Relaxed surfaces of CdSiN2 (Pmc21)

Miller indices refer to the conventional cell with roughly a = 3.0 Å, b = 5.9 Å, c = 5.3 Å. A slab's termination, or an adsorbate's site, needn't be the most stable one. Unless it was free, the lattice is the bulk crystal's, which may come from another functional.

A (010) slab (4 Cd, 8 N and 4 Si atoms), relaxed in RPBE:
16
Lattice="3.0711 0 0 0 5.3565 0 0 0 24.4616" pbc="T T F"
N 1.536 0.346 7.406
Cd 1.536 2.553 7.375
Si 0 0.013 8.276
N 0 3.633 8.624
N 0 0.965 9.787
Si 0 2.687 10.114
N 1.536 3.09 10.995
Cd 1.536 0.042 11.2
Cd 1.536 2.72 13.262
N 1.536 0.412 13.466
Si 0 0.009 14.348
N 0 3.643 14.675
N 0 0.955 15.838
Si 0 2.691 16.186
N 1.536 3.024 17.055
Cd 1.536 5.231 17.087

A (010) slab with CO added as an adsorbate (1 C, 8 Cd, 16 N, 1 O and 8 Si atoms), relaxed in RPBE with the first 20 atoms held:
34
Lattice="-6.1421 0 0 -3.0711 -5.3565 0 0 0 24.4616" pbc="T T F"
Cd -7.678 -2.804 6.125
Cd -4.607 -2.804 6.125
N -7.678 -5.011 6.156
N -4.607 -5.011 6.156
Si -6.142 -5.344 7.026
Si -3.071 -5.344 7.026
N -6.142 -1.724 7.374
N -3.071 -1.724 7.374
N -6.142 -4.391 8.537
N -3.071 -4.391 8.537
Si -6.142 -2.67 8.864
Si -3.071 -2.67 8.864
N -4.607 -2.266 9.745
N -1.536 -2.266 9.745
Cd -7.678 -5.315 9.95
Cd -4.607 -5.315 9.95
Cd -4.607 -2.636 12.012
Cd -1.536 -2.636 12.012
N -7.678 -4.945 12.216
N -4.607 -4.945 12.216
Si -6.134 -5.321 13.118
Si -3.079 -5.321 13.119
N -6.151 -1.694 13.424
N -3.063 -1.694 13.423
N -6.149 -4.374 14.58
N -3.064 -4.374 14.582
Si -6.108 -2.664 14.869
Si -3.104 -2.664 14.869
N -1.535 -2.384 15.837
N -4.606 -2.332 15.792
Cd -4.606 -0.056 15.922
Cd -4.609 -4.76 16.413
C -1.532 -1.609 17.023
O -1.518 -2.042 18.151

A (010) slab with CO added as an adsorbate (1 C, 8 Cd, 16 N, 1 O and 8 Si atoms), relaxed in RPBE with the first 20 atoms held:
34
Lattice="-6.1421 0 0 -3.0711 -5.3565 0 0 0 24.4616" pbc="T T F"
Cd -7.678 -2.804 6.125
Cd -4.607 -2.804 6.125
N -7.678 -5.011 6.156
N -4.607 -5.011 6.156
Si -6.142 -5.344 7.026
Si -3.071 -5.344 7.026
N -6.142 -1.724 7.374
N -3.071 -1.724 7.374
N -6.142 -4.391 8.537
N -3.071 -4.391 8.537
Si -6.142 -2.67 8.864
Si -3.071 -2.67 8.864
N -4.607 -2.266 9.745
N -1.536 -2.266 9.745
Cd -7.678 -5.315 9.95
Cd -4.607 -5.315 9.95
Cd -4.607 -2.636 12.012
Cd -1.536 -2.636 12.012
N -7.678 -4.945 12.216
N -4.607 -4.945 12.216
Si -6.14 -5.318 13.118
Si -3.073 -5.318 13.118
N -6.115 -1.693 13.426
N -3.098 -1.693 13.426
N -6.14 -4.378 14.586
N -3.073 -4.378 14.586
Si -6.228 -2.662 14.869
Si -2.985 -2.662 14.869
N -4.607 -2.301 15.844
N -1.536 -2.244 15.786
Cd -7.678 -5.325 15.951
Cd -4.606 -5.337 16.256
C -4.607 -3.105 17.076
O -4.606 -2.612 18.176

A (010) slab with CO added as an adsorbate (1 C, 8 Cd, 16 N, 1 O and 8 Si atoms), relaxed in RPBE with the first 20 atoms held:
34
Lattice="-6.1421 0 0 -3.0711 -5.3565 0 0 0 24.4616" pbc="T T F"
Cd -7.678 -2.804 6.125
Cd -4.607 -2.804 6.125
N -7.678 -5.011 6.156
N -4.607 -5.011 6.156
Si -6.142 -5.344 7.026
Si -3.071 -5.344 7.026
N -6.142 -1.724 7.374
N -3.071 -1.724 7.374
N -6.142 -4.391 8.537
N -3.071 -4.391 8.537
Si -6.142 -2.67 8.864
Si -3.071 -2.67 8.864
N -4.607 -2.266 9.745
N -1.536 -2.266 9.745
Cd -7.678 -5.315 9.95
Cd -4.607 -5.315 9.95
Cd -4.607 -2.636 12.012
Cd -1.536 -2.636 12.012
N -7.678 -4.945 12.216
N -4.607 -4.945 12.216
Si -6.139 -5.348 13.098
Si -3.074 -5.348 13.097
N -6.141 -1.713 13.422
N -3.072 -1.713 13.422
N -6.134 -4.401 14.588
N -3.079 -4.401 14.588
Si -6.145 -2.661 14.933
Si -3.068 -2.661 14.933
N -4.607 -2.329 15.807
N -1.535 -2.325 15.799
Cd -4.607 -0.127 15.807
Cd -1.535 -0.09 15.883
C -1.553 -0.347 18.521
O -1.564 -0.987 19.464

A (010) slab (8 Cd, 16 N and 8 Si atoms), relaxed in RPBE with the first 20 atoms held:
32
Lattice="-6.1421 0 0 -3.0711 -5.3565 0 0 0 24.4616" pbc="T T F"
Cd -7.678 -2.804 6.125
Cd -4.607 -2.804 6.125
N -7.678 -5.011 6.156
N -4.607 -5.011 6.156
Si -6.142 -5.344 7.026
Si -3.071 -5.344 7.026
N -6.142 -1.724 7.374
N -3.071 -1.724 7.374
N -6.142 -4.391 8.537
N -3.071 -4.391 8.537
Si -6.142 -2.67 8.864
Si -3.071 -2.67 8.864
N -4.607 -2.266 9.745
N -1.536 -2.266 9.745
Cd -7.678 -5.315 9.95
Cd -4.607 -5.315 9.95
Cd -4.607 -2.636 12.012
Cd -1.536 -2.636 12.012
N -7.678 -4.945 12.216
N -4.607 -4.945 12.216
Si -6.142 -5.347 13.097
Si -3.071 -5.347 13.097
N -6.142 -1.712 13.424
N -3.071 -1.712 13.424
N -6.142 -4.4 14.586
N -3.071 -4.4 14.586
Si -6.142 -2.664 14.936
Si -3.072 -2.664 14.936
N -4.607 -2.329 15.805
N -1.536 -2.332 15.806
Cd -4.606 -0.122 15.836
Cd -1.536 -0.128 15.831
